Relaxed structures: amorphous SiO2/HfO2 with an oxide layer of 75% Be and 25% Al

Each slab has the added oxide between SiO2 below and HfO2 above. Learned potentials melted, quenched and relaxed it. DFT then relaxed only its middle, for up to 12 steps.

A slab (Al2Be6Hf24O105Si24), relaxed in r2SCAN:
161
Lattice="10.5 0 0 0 10.5 0 0 0 29" pbc="T T F"
O 4.485 0.013 5.418
O 4.401 7.62 5.481
O 4.502 2.638 5.965
Si 3.951 9.093 6.017
O 2.312 8.982 6.059
O 3.802 5.15 6.16
Si 5.057 1.201 6.415
O 6.688 1.162 6.58
O 2.048 3.235 6.793
Si 3.596 3.694 6.809
Si 4.222 6.594 6.762
O 0.42 6.954 7.195
Si 1.615 8.083 7.268
O 10.227 4.294 7.418
O 8.996 0.065 7.467
O 5.656 6.439 7.504
O 4.698 9.013 7.481
O 8.428 6.353 7.694
O 2.917 7.122 7.677
Si 7.608 0.792 7.896
O 4.47 0.941 7.933
Si 0.862 3.185 7.893
Si 9.959 5.845 7.934
O 0.477 1.61 8.076
O 0.916 9.347 8.069
Si 10.395 0.1 8.33
O 4.059 3.789 8.357
Si 6.963 6.134 8.396
Si 5.059 10.08 8.629
O 6.933 4.547 8.687
O 8.03 2.126 8.768
O 6.671 10.283 8.795
O 1.39 3.783 9.32
O 10.304 5.796 9.541
Si 7.179 3.246 9.572
O 6.792 7.15 9.617
O 10.198 0.221 9.908
O 5.764 2.571 9.939
Si 4.282 3.241 9.923
O 4.453 9.645 10.041
Si 0.862 4.897 10.401
O 8.588 8.847 10.483
O 4.315 7.103 10.687
O 4.297 4.568 10.801
O 7.883 3.874 10.882
Si 7.504 7.766 10.907
O 3.458 2.211 10.963
O 2.044 5.837 10.963
Si 9.366 10.111 11.1
Si 4.617 8.574 11.252
Si 3.604 5.864 11.434
O 8.406 6.561 11.533
O 8.275 0.615 11.724
O 0.233 4.194 11.738
O 6.271 8.581 11.747
Si 7.693 5.133 11.877
O 10.417 9.643 12.233
O 5.19 0.675 12.268
O 6.228 5.658 12.271
Si 3.817 1.529 12.421
O 3.538 8.766 12.393
Hf 6.902 0.288 13.076
O 2.639 0.681 13.101
O 3.714 5.903 13.067
O 8.33 4.561 13.227
Si 0.326 4.188 13.365
O 4.338 2.636 13.65
Al 2.522 9.491 13.568
O 7.06 2.327 13.678
Si 10.072 9.596 13.824
O 1.826 3.992 13.926
Al 6.119 6.147 13.944
O 8.422 9.393 13.91
O 9.944 2.884 13.975
O 10.35 5.654 13.998
Be 8.388 3.283 14.126
O 0.729 8.452 14.235
O 0.026 0.532 14.394
Si 5.755 2.978 14.416
Be 8.716 5.492 14.482
O 7.745 6.723 14.505
O 5.56 4.581 14.592
O 6.024 9.931 14.748
Hf 3.381 4.819 14.752
Be 0.363 6.939 14.793
O 5.372 7.328 15.007
O 3.408 9.106 15.036
Be 3.883 7.641 15.277
Si 10.262 1.802 15.436
Hf 7.261 8.435 15.54
Be 4.648 9.912 15.49
O 8.272 4.244 15.551
O 2.916 6.495 15.82
O 8.631 1.698 15.927
O 5.952 2.435 15.939
O 0.381 3.142 16.197
O 10.449 6.497 16.241
O 9.162 8.963 16.243
O 2.622 1.597 16.6
O 3.812 3.97 16.574
O 0.208 0.729 16.773
O 4.52 0.001 16.899
Hf 4.395 2.055 17.203
Hf 7.699 3.402 17.22
Hf 0.264 4.696 17.324
O 7.511 7.146 17.304
O 7.038 9.838 17.283
Hf 8.817 0.267 17.425
O 1.627 8.743 17.408
Hf 1.92 0.166 17.685
Hf 9.504 7.607 17.681
O 4.644 7.992 17.725
O 6.121 4.538 17.906
Be 4.468 4.419 17.953
Hf 2.705 7.243 18.034
O 9.02 4.696 18.158
Hf 5.884 6.589 18.538
O 6.004 1.569 18.574
O 8.855 2.013 18.599
O 0.68 6.423 18.603
Hf 5.53 9.925 18.621
O 3.882 5.621 18.688
O 9.715 9.486 18.707
O 1.075 3.712 18.947
O 4.042 3.059 19.008
O 3.645 0.207 19.342
O 1.144 0.808 19.406
O 6.397 8.335 19.581
O 8.979 7.345 19.716
O 3.016 7.873 19.871
Hf 10.377 2.305 19.978
Hf 2.693 3.996 20.317
Hf 5.426 2.212 20.497
Hf 10.204 5.841 20.517
O 6.085 6.024 20.524
O 6.223 0.221 20.687
Hf 10.028 9.246 20.665
O 1.679 5.591 20.832
Hf 2.582 0.5 21.067
O 9.772 3.925 21.113
Hf 7.445 7.543 21.148
O 9.731 0.757 21.209
O 1.83 2.428 21.239
O 4.464 4.052 21.341
O 7.252 2.631 21.405
O 1.297 9.555 21.37
O 0.21 7.466 21.618
Hf 2.302 7.624 21.622
O 8.387 9.222 21.766
O 4.298 1.242 21.891
O 8.508 5.965 21.854
Hf 8.02 0.881 22.325
O 3.418 9.356 22.322
Hf 5.338 9.807 22.304
Hf 5.106 5.765 22.364
Hf 8.144 4.008 22.539
O 5.904 7.836 22.474
O 3.352 6.496 22.866
O 6.49 4.766 23.338
O 8.743 2.352 23.444
O 6.578 0.189 23.495

A slab (Al2Be6Hf24O105Si24), relaxed in r2SCAN:
161
Lattice="10.5 0 0 0 10.5 0 0 0 28" pbc="T T F"
O 0.985 2.749 5.382
O 1.237 5.369 5.509
O 4.037 5.784 5.58
O 2.299 7.861 5.734
O 2.121 0.061 5.756
O 10.129 0.573 5.757
O 9.185 4.072 5.965
Si 1.067 1.28 6.091
O 7.373 2.01 6.144
Si 0.334 4.105 6.079
O 6.572 4.59 6.068
Si 2.515 6.272 6.057
O 6.233 7.219 6.128
O 8.583 8.67 6.061
Si 5.492 5.781 6.394
Si 7.741 3.559 6.596
Si 1.964 9.177 6.631
O 6.373 9.893 6.601
Si 9.562 9.841 6.67
Si 7.108 8.425 6.76
Si 7.122 0.737 7.159
O 0.416 9.106 7.181
O 8.574 0.166 7.686
O 1.441 1.63 7.66
O 0.587 4.054 7.68
O 2.531 6.176 7.675
O 5.068 5.57 7.954
O 2.905 9.26 7.957
O 3.155 3.699 8.225
O 7.752 3.458 8.251
O 7.347 8.009 8.32
O 6.284 1.317 8.416
Si 1.657 3.068 8.397
Si 3.575 5.255 8.509
Si 6.902 2.547 9.296
Si 2.509 9.194 9.552
Si 7.537 8.51 9.866
O 1.087 9.893 9.867
O 1.466 2.989 9.975
O 9.015 9.127 10.029
O 5.83 3.462 10.079
O 3.521 5.514 10.08
O 2.343 7.755 10.245
O 6.43 9.61 10.348
O 3.766 9.921 10.25
O 7.797 1.916 10.475
O 9.701 3.635 10.847
O 1.02 5.574 10.757
Si 10.266 9.835 10.8
O 7.316 7.198 10.866
Si 0.764 4.007 11.022
Si 2.448 6.34 10.993
O 10.035 0.9 11.135
Si 5.026 9.593 11.202
Si 9.129 2.198 11.323
Si 5.46 3.732 11.627
O 4.971 8.02 11.69
O 5.401 5.368 11.822
Si 6.105 6.87 11.89
O 4.148 2.935 12.033
O 10.406 9.035 12.194
O 4.908 0.152 12.408
O 1.338 3.646 12.457
O 2.895 6.33 12.53
O 6.554 3.26 12.748
O 8.966 2.41 12.924
Al 4.021 1.521 13.033
O 6.362 6.79 13.488
O 2.367 1.628 13.812
Si 7.747 2.993 13.787
Si 1.832 3.221 13.91
Hf 9.847 8.343 13.94
Hf 4.24 5.914 13.985
O 9.28 6.484 13.99
O 3.141 4.124 14.411
Be 7.624 7.077 14.399
O 7.996 8.641 14.619
O 4.53 1.609 14.752
O 7.489 1.647 14.75
O 7.953 4.212 14.803
O 0.624 3.307 14.926
O 3.917 7.389 15.113
Be 8.963 5.49 15.216
O 0.631 8.979 15.245
Be 2.961 1.133 15.336
Al 5.984 1.118 15.495
O 5.343 4.829 15.466
Be 8.722 1.282 15.714
O 7.629 6.405 15.834
Be 6.899 4.973 15.878
O 3.004 10.32 16.206
O 5.925 10.101 16.341
O 8.776 10.419 16.343
O 2.475 2.17 16.549
Hf 3.992 3.666 16.498
O 9.828 5.111 16.474
O 9.388 2.221 16.73
O 2.275 4.756 16.718
Hf 3.981 8.591 16.75
Hf 7.641 8.626 16.743
Si 0.644 8.645 16.839
O 5.889 2.217 16.907
Hf 0.561 3.489 16.932
O 5.815 7.729 17.047
O 2.053 7.777 17.014
O 9.655 7.895 16.989
O 7.032 4.553 17.515
Be 6.99 3.045 17.709
O 0.645 9.976 17.812
Hf 2.5 0.758 18.128
O 4.299 4.76 18.129
Hf 9.349 0.733 18.17
Hf 9.537 6.131 18.205
Hf 5.809 0.531 18.334
Hf 2.291 6.017 18.276
Hf 5.841 6.113 18.261
O 4.131 9.902 18.434
O 7.577 9.909 18.436
O 0.676 1.921 18.61
O 0.571 4.734 18.593
O 4.088 1.933 18.709
O 7.604 2.028 18.714
O 7.703 7.065 18.669
O 4.013 7.211 18.662
O 0.62 7.221 18.819
O 2.364 0.787 20.363
O 5.873 0.791 20.361
O 9.374 0.79 20.357
O 2.362 6.039 20.365
O 5.871 6.044 20.361
O 9.368 6.043 20.367
O 2.366 3.312 20.563
O 5.869 3.315 20.553
O 9.367 3.318 20.555
O 2.377 8.564 20.56
O 5.876 8.567 20.552
O 9.379 8.565 20.56
Hf 0.615 2.197 20.846
Hf 4.119 2.2 20.849
Hf 7.621 2.199 20.842
Hf 4.125 7.451 20.847
Hf 7.625 7.45 20.847
Hf 0.625 7.448 20.853
Hf 2.367 4.783 21.948
Hf 5.87 4.785 21.942
Hf 9.368 4.784 21.948
Hf 2.377 10.033 21.949
Hf 5.878 10.033 21.943
Hf 9.378 10.036 21.944
O 0.62 0.822 22.318
O 4.122 0.824 22.317
O 7.63 0.824 22.312
O 0.619 6.072 22.325
O 4.118 6.075 22.314
O 7.616 6.076 22.32
O 0.613 3.631 22.375
O 4.121 3.635 22.373
O 7.617 3.634 22.371
O 0.63 8.88 22.381
O 4.132 8.883 22.375
O 7.625 8.883 22.373

A slab (Al2Be6Hf24O105Si24), relaxed in r2SCAN:
161
Lattice="10.5 0 0 0 10.5 0 0 0 28" pbc="T T F"
O 5.09 1.649 5.35
O 3.092 10.142 5.332
O 2.459 2.173 5.365
O 7.808 2.2 5.615
O 2.63 7.328 5.639
Si 3.602 1.123 5.835
O 10.441 2.784 5.93
O 6.095 4.151 5.876
O 2.141 4.635 6.023
O 9.418 0.23 6.093
Si 6.279 2.517 6.066
O 0.182 6.115 6.085
Si 3.26 8.761 6.182
Si 1.507 3.139 6.262
Si 9.194 1.832 6.391
Si 1.749 6.162 6.415
O 4.846 8.746 6.406
O 8.343 5.433 6.522
O 9.32 8.074 6.649
O 6.265 6.781 6.822
Si 6.777 5.261 6.867
O 7.219 9.412 6.945
Si 9.443 6.507 7.021
Si 8.832 9.543 7.046
Si 6.088 8.315 7.312
O 3.617 1.126 7.466
O 6.202 2.205 7.665
O 2.619 8.9 7.66
O 1.699 2.822 7.857
O 8.988 1.961 8.016
O 1.749 6.509 8.023
O 6.53 4.688 8.366
Si 3.077 2.262 8.493
O 9.324 9.931 8.544
O 4.138 3.494 8.593
Si 5.746 3.326 8.743
O 9.465 6.393 8.652
Si 2.61 7.685 8.735
O 5.972 8.357 8.945
O 3.969 6.852 9.048
Si 9.586 0.924 9.169
O 0.61 1.111 9.602
O 3.115 1.836 10.12
O 5.809 2.638 10.219
Si 9.136 6.667 10.198
O 2.033 8.086 10.185
O 7.604 7.031 10.367
O 8.678 1.148 10.508
Be 3.972 6.582 10.491
Si 6.294 7.914 10.454
Be 1.522 1.686 10.621
O 10.006 7.873 10.781
Si 4.535 2.128 11.124
O 9.276 5.347 11.159
O 5.22 7.013 11.299
O 6.593 9.256 11.311
O 3.238 5.614 11.405
Si 0.979 8.06 11.435
O 4.785 0.642 11.693
O 1.299 2.494 11.878
Si 8.584 1.548 12.048
O 1.135 9.487 12.121
O 6.766 4.876 12.238
O 8.697 3.129 12.323
O 4.368 3.186 12.298
Si 8.338 4.692 12.293
Si 6.068 10.367 12.327
Be 2.201 5.772 12.547
O 1.162 6.848 12.5
O 7.217 0.965 12.643
Hf 4.787 5.148 12.603
O 9.835 1.066 13.003
Si 0.659 1.993 13.222
Be 0.908 9.859 13.517
O 5.686 9.716 13.739
O 2.821 5.014 13.77
O 8.892 5.192 13.84
O 1.625 0.802 13.897
O 5.452 6.186 14.223
O 0.602 3.206 14.371
Be 2.184 3.923 14.575
Be 9.713 6.288 14.687
O 0.377 9.061 14.69
O 8.736 7.487 14.936
Al 2.662 1.129 15.208
O 8.481 10.079 15.163
O 8.354 2.198 15.296
O 3.085 2.811 15.372
Hf 6.789 6.628 15.433
Si 9.512 8.861 15.443
Al 5.65 9.97 15.397
Hf 9.255 3.906 15.482
O 3.88 10.392 15.68
O 10.359 5.565 15.933
Si 8.197 0.842 16.101
O 6.354 8.561 16.236
O 6.556 0.696 16.402
O 7.517 4.93 16.37
O 1.668 0.987 16.719
O 2.252 4.902 16.7
O 5.381 6.408 16.944
O 2.015 8.138 16.933
O 5.368 3.047 17.145
O 9.681 8.76 17.055
O 10.089 3.273 17.349
Hf 3.343 6.508 17.327
Hf 3.392 3.191 17.358
O 9.093 0.868 17.468
Hf 2.973 9.902 17.479
Hf 0.551 4.936 17.967
O 4.028 1.111 18.134
Hf 6.203 4.727 18.109
O 4.213 8.449 18.137
Hf 0.357 1.47 18.187
Hf 6.005 1.406 18.312
O 4.146 4.846 18.323
Hf 0.453 8.046 18.333
Hf 6.166 8.222 18.282
O 9.909 6.409 18.478
O 1.763 3.024 18.721
O 1.95 6.481 18.816
O 6.829 10.036 18.816
O 1.419 10.054 18.801
O 7.113 3.016 18.878
O 7.029 6.524 18.859
O 0.533 1.283 20.462
O 5.783 1.278 20.474
O 0.528 4.779 20.462
O 5.778 4.773 20.476
O 0.53 8.281 20.464
O 5.78 8.269 20.475
O 3.062 1.278 20.658
O 8.311 1.276 20.667
O 3.058 4.782 20.66
O 8.305 4.773 20.676
O 3.06 8.281 20.66
O 8.308 8.275 20.671
Hf 1.945 3.029 20.941
Hf 1.944 6.53 20.944
Hf 1.945 10.03 20.944
Hf 7.194 3.023 20.962
Hf 7.194 6.524 20.962
Hf 7.197 10.025 20.958
Hf 4.528 1.276 22.055
Hf 9.786 1.277 22.053
Hf 4.527 4.777 22.056
Hf 9.786 4.774 22.054
Hf 4.527 8.277 22.056
Hf 9.784 8.276 22.054
O 0.581 3.03 22.42
O 5.824 3.024 22.435
O 0.58 6.528 22.42
O 5.825 6.522 22.435
O 0.579 10.032 22.419
O 5.823 10.026 22.425
O 3.381 3.029 22.471
O 8.639 3.023 22.488
O 3.381 6.531 22.475
O 8.64 6.528 22.484
O 3.381 10.028 22.478
O 8.638 10.028 22.484

A slab (Al2Be6Hf24O105Si24), relaxed in r2SCAN:
161
Lattice="10.5 0 0 0 10.5 0 0 0 28" pbc="T T F"
O 4.387 8.602 5.273
O 2.157 7.042 5.413
O 7.006 9.18 5.438
O 1.742 9.541 5.491
O 4.971 0.527 5.683
O 9.665 8.575 5.7
Si 2.89 8.423 5.848
Si 5.517 9.542 5.989
O 5.868 2.868 6.127
O 10.315 5.756 6.092
O 10.125 0.453 6.22
O 2.182 4.626 6.152
O 7.888 6.806 6.196
O 8.047 4.34 6.297
Si 8.16 8.385 6.271
Si 0.329 9.527 6.31
O 3.144 2.26 6.435
Si 1.388 6 6.39
Si 4.702 1.822 6.594
O 0.4 2.81 6.611
Si 8.85 5.644 6.761
Si 1.938 3.24 6.915
Si 7.188 3.207 7.019
Si 9.874 1.693 7.192
O 8.286 2.009 7.175
O 3.113 8.473 7.465
O 5.635 9.435 7.603
O 0.643 9.047 7.848
O 1.496 6.551 7.921
O 8.072 8.752 7.866
O 4.987 1.571 8.187
O 8.966 5.626 8.384
Si 1.843 8.073 8.389
O 1.97 3.516 8.5
O 6.578 3.609 8.489
O 10.328 1.296 8.677
Si 6.776 9.222 8.729
Si 1.243 2.08 9.301
Si 5.46 2.714 9.274
O 7.38 0.083 9.381
O 2.345 0.871 9.463
O 4.245 3.601 9.861
O 6.069 8.423 9.923
O 2.17 8.585 9.878
Si 8.745 5.597 10.019
O 7.306 6.063 10.493
Si 2.567 10.074 10.46
O 6.186 2.054 10.553
O 9.02 4.075 10.62
O 0.656 2.568 10.712
Si 7.234 0.861 10.778
O 9.898 6.523 10.768
O 4.104 9.908 10.973
O 8.64 1.513 11.263
Si 9.669 2.784 11.304
Be 6.05 6.245 11.269
Si 5.491 9.124 11.282
Si 4.002 4.056 11.419
O 5.016 5.258 11.717
O 1.595 10.409 11.682
O 2.49 4.648 11.781
O 6.559 10.262 11.804
O 5.391 7.794 12.199
O 4.111 2.714 12.301
Si 10.061 6.948 12.332
O 0.499 8.236 12.535
O 9.992 2.87 12.939
Si 0.865 9.748 12.964
O 0.439 5.718 13.132
O 8.663 7.09 13.056
Si 2.08 5.322 13.192
O 10.122 0.119 13.417
Be 9.766 1.484 13.746
O 3.175 6.37 13.678
Al 4.824 6.981 13.688
Al 4.809 2.252 13.771
O 6.565 2.536 13.945
Be 7.817 6.191 13.853
O 6.289 5.969 13.962
O 1.987 9.781 14.14
O 4.263 0.689 14.476
O 1.81 4.264 14.463
Be 7.527 1.562 14.615
O 8.462 4.958 14.634
Hf 10.157 4.017 14.662
O 4.469 3.629 14.874
O 7.102 0.217 15.038
O 9.054 2.095 15.031
Si 2.768 0.265 15.131
Hf 6.427 4.277 15.133
O 4.884 8.012 15.126
Be 3.074 3.977 15.415
O 2.047 1.657 15.524
Hf 5.544 9.89 15.728
O 3.243 9.863 16.403
O 5.903 5.487 16.616
O 10.312 3.762 16.72
O 7.173 3.26 16.757
O 2.859 4.103 16.924
O 6.582 8.491 16.942
O 0.238 8.371 17.074
Hf 5.024 7.187 17.202
Hf 8.821 2.141 17.262
Hf 1.712 2.368 17.448
O 3.042 7.107 17.437
O 5.378 0.215 17.573
O 0.131 1.116 17.647
Be 1.451 7.615 17.8
O 8.269 0.372 17.876
Hf 10.176 9.654 18.347
O 2.853 1.239 18.444
O 8.309 5.702 18.421
Hf 6.521 4.533 18.464
O 1.107 6.186 18.537
Hf 3.423 9.923 18.467
Hf 10.029 4.928 18.601
Hf 2.969 5.231 18.612
Hf 6.848 9.645 18.558
O 4.936 5.902 18.792
O 8.687 3.187 18.961
O 1.458 3.63 19.027
O 4.984 8.598 18.986
O 1.655 8.895 18.957
O 5.132 3.312 19.065
O 8.564 8.635 19.056
O 10.283 9.855 20.65
O 3.275 4.605 20.655
O 6.777 4.602 20.654
O 10.274 4.604 20.654
O 3.282 9.85 20.65
O 6.776 9.854 20.653
O 3.278 2.077 20.841
O 6.773 2.076 20.846
O 10.275 2.079 20.848
O 6.78 7.324 20.843
O 10.272 7.328 20.849
O 3.276 7.325 20.851
Hf 1.526 3.194 21.134
Hf 5.025 3.196 21.136
Hf 8.524 3.194 21.136
Hf 1.525 8.441 21.133
Hf 5.029 8.442 21.135
Hf 8.525 8.444 21.133
Hf 3.278 0.606 22.232
Hf 6.775 0.608 22.236
Hf 10.277 0.606 22.234
Hf 3.273 5.856 22.241
Hf 6.776 5.858 22.238
Hf 10.271 5.856 22.239
O 1.523 4.56 22.61
O 5.022 4.564 22.611
O 8.523 4.564 22.609
O 1.53 9.81 22.605
O 5.029 9.813 22.607
O 8.53 9.817 22.602
O 1.53 1.752 22.657
O 5.023 1.757 22.664
O 8.524 1.757 22.663
O 1.519 7.003 22.663
O 5.028 7.005 22.662
O 8.522 7.008 22.669

A slab (Al2Be6Hf24O105Si24), relaxed in r2SCAN:
161
Lattice="10.5 0 0 0 10.5 0 0 0 27" pbc="T T F"
O 1.002 2.716 5.089
O 2.278 7.878 5.111
O 2.104 0.169 5.152
O 9.487 4.816 5.206
O 1.642 5.239 5.218
O 3.65 2.209 5.354
O 10.461 9.365 5.413
Si 0.465 4.179 5.631
Si 2.14 1.703 5.704
Si 1.547 9.244 5.692
O 4.192 6.049 5.796
Si 2.596 6.413 5.816
O 9.032 7.354 5.797
O 7.857 9.764 5.76
O 6.905 5.936 5.854
O 5.622 3.816 5.953
O 6.033 1.217 6.126
Si 8.516 5.862 6.067
Si 9.152 8.893 6.225
Si 4.952 2.414 6.301
Si 5.515 5.344 6.469
Si 6.982 0.121 6.828
O 0.287 3.91 7.221
O 2.01 1.713 7.34
O 1.738 9.137 7.296
O 2.138 6.531 7.371
O 8.753 5.523 7.631
O 6.092 9.52 7.658
O 8.085 0.843 7.811
O 4.447 2.524 7.852
O 9.304 9.105 7.86
O 5.449 5.414 8.105
O 3.814 0.083 8.22
Si 2.284 7.912 8.193
Si 9.769 4.477 8.321
Si 3.244 1.565 8.382
O 3.886 8.082 8.442
Si 4.805 9.402 8.629
O 8.886 3.197 8.806
Si 8.918 10.349 8.83
O 10.105 0.61 9.552
O 10.373 5.215 9.602
Si 5.83 5.366 9.72
O 1.625 7.797 9.66
O 6.714 1.699 9.858
O 2.702 1.901 9.851
Si 7.805 2.894 9.965
O 6.949 4.231 10.13
O 5.304 9.786 10.109
O 7.903 9.894 10.055
O 4.437 5.086 10.407
Si 6.573 0.209 10.517
O 6.584 6.681 10.483
Be 10.05 1.399 10.795
O 1.351 3.807 11.122
Si 0.275 4.978 11.123
Si 2.063 2.358 11.242
O 8.864 2.438 11.221
Si 1.816 7.609 11.277
O 0.852 1.316 11.732
Be 4.019 5.706 11.7
O 0.63 6.463 11.696
O 3.144 6.917 11.782
Si 7.103 7.148 11.963
O 1.344 8.941 12
O 6.346 0.51 12.078
O 3.193 2.488 12.338
O 9.616 4.732 12.263
O 8.669 7.596 12.255
O 6.236 8.408 12.474
Be 9.22 3.213 12.579
Be 9.767 6.446 12.714
O 4.733 4.765 12.908
Al 1.14 10.36 12.912
Be 4.254 3.344 12.976
O 7.01 5.895 13.051
Si 6.329 9.853 13.228
O 2.49 0.419 13.777
O 7.879 9.977 13.777
O 9.384 2.398 13.86
Al 9.09 8.583 13.907
Si 5.756 5.479 13.999
O 10.225 10.084 13.995
O 9.996 6.968 14.139
Be 8.919 0.776 14.222
O 4.4 2.658 14.311
O 5.213 10.112 14.304
Si 2.925 1.824 14.385
O 4.935 6.744 14.445
O 1.722 2.892 14.662
O 6.254 4.703 15.453
Hf 10.418 2.87 15.671
O 8.826 1.013 15.799
O 8.854 8.469 15.784
O 3.473 1.322 15.942
O 0.542 4.851 16.007
Hf 10.266 6.711 16.146
O 0.917 8.378 16.115
O 3.629 8.411 16.091
O 0.814 1.154 16.181
O 6.066 1.398 16.204
O 3.711 4.865 16.163
O 6.141 8.357 16.193
Hf 4.775 3.08 16.329
Hf 4.901 10.062 16.288
Hf 4.708 6.753 16.402
Hf 10.165 10.017 16.424
O 8.646 3.273 17.026
O 8.604 6.42 17.27
Hf 7.571 1.34 17.445
Hf 2.157 4.804 17.529
Hf 7.425 4.79 17.515
Hf 7.542 8.349 17.513
Hf 2.233 1.337 17.63
Hf 2.301 8.394 17.608
O 3.414 3.032 17.823
O 8.707 10.052 17.84
O 3.436 10.163 17.838
O 0.891 3.077 17.934
O 3.287 6.604 17.879
O 6.159 3.214 17.957
O 6.131 6.461 17.951
O 0.823 6.567 17.978
O 6.213 10.096 17.986
O 0.898 10.048 18.075
O 7.294 1.328 19.65
O 2.047 1.332 19.662
O 2.051 4.83 19.669
O 7.297 4.835 19.652
O 2.048 8.325 19.662
O 7.296 8.327 19.657
O 10.022 8.329 19.85
O 4.768 1.321 19.85
O 10.023 1.331 19.852
O 4.773 4.824 19.859
O 10.024 4.827 19.856
O 4.771 8.321 19.856
Hf 5.884 3.073 20.134
Hf 0.642 6.578 20.147
Hf 5.89 6.574 20.144
Hf 0.639 10.078 20.142
Hf 5.885 10.073 20.139
Hf 0.641 3.079 20.15
Hf 3.303 1.32 21.247
Hf 8.55 1.328 21.236
Hf 8.551 4.827 21.239
Hf 3.303 8.319 21.247
Hf 8.554 8.328 21.239
Hf 3.306 4.821 21.252
O 2.011 3.072 21.625
O 7.259 3.08 21.601
O 2.011 6.58 21.624
O 7.261 6.579 21.618
O 2.012 10.077 21.613
O 7.259 10.084 21.608
O 4.455 3.067 21.669
O 9.699 3.076 21.671
O 4.455 6.569 21.674
O 9.701 6.58 21.665
O 4.454 10.07 21.672
O 9.7 10.078 21.664

A slab (Al2Be6Hf24O105Si24), relaxed in r2SCAN:
161
Lattice="10.5 0 0 0 10.5 0 0 0 28" pbc="T T F"
O 3.56 4.599 5.267
O 1.228 3.155 5.47
O 6.222 5.467 5.521
O 5.62 2.829 5.593
O 1.014 5.761 5.62
O 0.452 0.403 5.864
Si 5.069 4.354 5.914
Si 2.032 4.522 5.919
O 8.871 6.285 5.935
O 6.392 0.08 5.978
O 6.923 8.059 6.043
O 0.21 8.219 6.125
Si 7.275 6.494 6.276
Si 0.953 1.858 6.431
Si 10.4 6.647 6.421
Si 6.131 1.59 6.545
Si 10.399 9.663 6.797
Si 7.186 9.444 6.857
O 2.431 1.623 7.04
O 8.786 9.761 6.968
O 7.603 1.926 7.104
O 10.278 2.245 7.485
O 4.848 4.446 7.52
O 2.263 4.556 7.531
O 5.017 1.381 7.699
O 8.531 4.134 7.86
O 7.056 6.276 7.868
Si 8.781 2.547 7.992
O 0.083 6.417 8.031
Si 3.51 1.493 8.233
O 0.661 9.747 8.243
O 6.623 9.384 8.392
Si 3.548 4.322 8.49
Si 7.683 5.137 8.799
O 3.064 0.186 9.042
O 3.448 2.837 9.137
Si 1.652 10.039 9.494
O 8.657 2.324 9.598
Si 10.285 6.193 9.586
O 3.763 5.397 9.663
O 8.733 5.866 9.765
O 6.911 4.208 9.912
Si 6.835 9.44 9.951
O 0.625 5.009 10.295
O 7.517 7.995 10.349
O 2.023 8.682 10.28
O 7.75 0.135 10.384
O 0.904 0.56 10.487
O 10.223 7.556 10.539
O 5.413 9.466 10.718
Si 7.888 3.171 10.789
Si 3.995 5.743 11.238
Si 8.802 7.856 11.28
O 5.118 6.932 11.463
Be 8.606 0.121 11.589
O 9.095 3.936 11.606
Si 0.176 4.27 11.714
O 2.614 6.519 11.665
Si 2.269 8.085 11.762
Si 0.548 1.268 11.891
O 1.044 2.866 11.867
Si 5.053 8.479 11.927
O 7.081 2.49 12.012
O 4.35 4.505 12.135
O 9.502 1.156 12.172
O 8.724 9.21 12.244
O 3.554 8.887 12.38
O 8.675 6.959 12.677
O 1.039 8.234 12.828
O 0.407 5.277 12.937
O 1.514 0.736 13.114
O 6.131 8.694 13.177
Al 10.413 6.866 13.305
Be 7.811 8.335 13.28
Be 2.246 2.09 13.408
Be 4.673 3.884 13.469
O 3.749 2.487 13.871
Hf 7.524 2.52 13.987
O 6.035 3.941 14.335
O 9.399 2.547 14.465
O 1.518 2.955 14.568
O 2.96 7.824 14.718
O 7.045 0.715 14.823
O 3.59 4.763 14.776
O 7.834 8.67 14.828
Al 6.225 9.607 14.754
O 10.309 7.608 14.886
Hf 1.55 9.216 14.867
Si 2.997 3.308 15.107
O 10.09 10.08 15.269
O 4.697 10.04 15.434
Hf 4.025 6.54 15.595
Si 9.294 8.686 15.582
Hf 0.178 1.741 15.656
O 2.023 0.518 15.813
Be 6.253 4.042 15.898
O 7.423 3.086 16.172
O 5.499 7.493 16.511
O 3.152 2.78 16.625
O 1.482 8.683 16.786
Hf 3.785 0.467 16.857
Hf 7.292 1.109 16.915
O 5.371 1.728 17.044
O 9.268 1.362 17.131
O 0.547 3.246 17.068
O 5.402 4.684 17.101
O 2.863 6.246 17.128
O 9.049 8.212 17.076
O 6.687 9.868 17.637
O 9.063 4.941 18.027
Be 3.967 5.618 18.14
O 3.802 9.393 18.139
Hf 2.272 7.9 18.338
Hf 5.689 8.31 18.318
Hf 9.307 3.014 18.37
Hf 5.302 3.15 18.447
Hf 9.11 6.823 18.434
Hf 2.111 3.051 18.459
O 7.313 2.249 18.795
O 3.665 1.751 18.888
O 3.628 4.336 18.884
O 0.526 7.024 18.993
O 4.102 6.954 19.005
O 7.222 7.096 18.997
O 0.447 2.02 19.113
O 2.113 3.079 20.619
O 5.616 3.083 20.616
O 9.107 3.086 20.62
O 2.129 8.329 20.612
O 5.623 8.332 20.612
O 9.115 8.333 20.619
O 2.118 0.553 20.808
O 5.622 0.556 20.807
O 9.12 0.556 20.81
O 2.122 5.801 20.812
O 5.622 5.804 20.814
O 9.121 5.807 20.822
Hf 0.369 1.669 21.101
Hf 3.87 1.671 21.097
Hf 7.37 1.675 21.099
Hf 0.374 6.917 21.102
Hf 3.873 6.92 21.098
Hf 7.37 6.923 21.104
Hf 2.119 4.333 22.204
Hf 5.618 4.333 22.204
Hf 9.117 4.334 22.209
Hf 2.124 9.582 22.197
Hf 5.623 9.585 22.196
Hf 9.121 9.586 22.202
O 0.371 0.228 22.627
O 3.871 0.232 22.622
O 7.373 0.235 22.624
O 0.363 3.037 22.575
O 3.869 3.039 22.571
O 7.363 3.041 22.577
O 0.373 5.479 22.634
O 3.868 5.483 22.63
O 7.368 5.484 22.634
O 0.378 8.288 22.569
O 3.877 8.29 22.57
O 7.367 8.292 22.576
